Relaxed crystal structures

Mn2Cu3Al (P63/mmc), relaxed in r2SCAN:
{"group": "P6_3/mmc", "cell": {"a": 4.857, "c": 7.781}, "sites": [["Mn", "4f", "1/3", "2/3", 0.0672], ["Al", "2a", 0, 0, 0], ["Cu", "6h", 0.8289, 0.6578, 0.25]]}
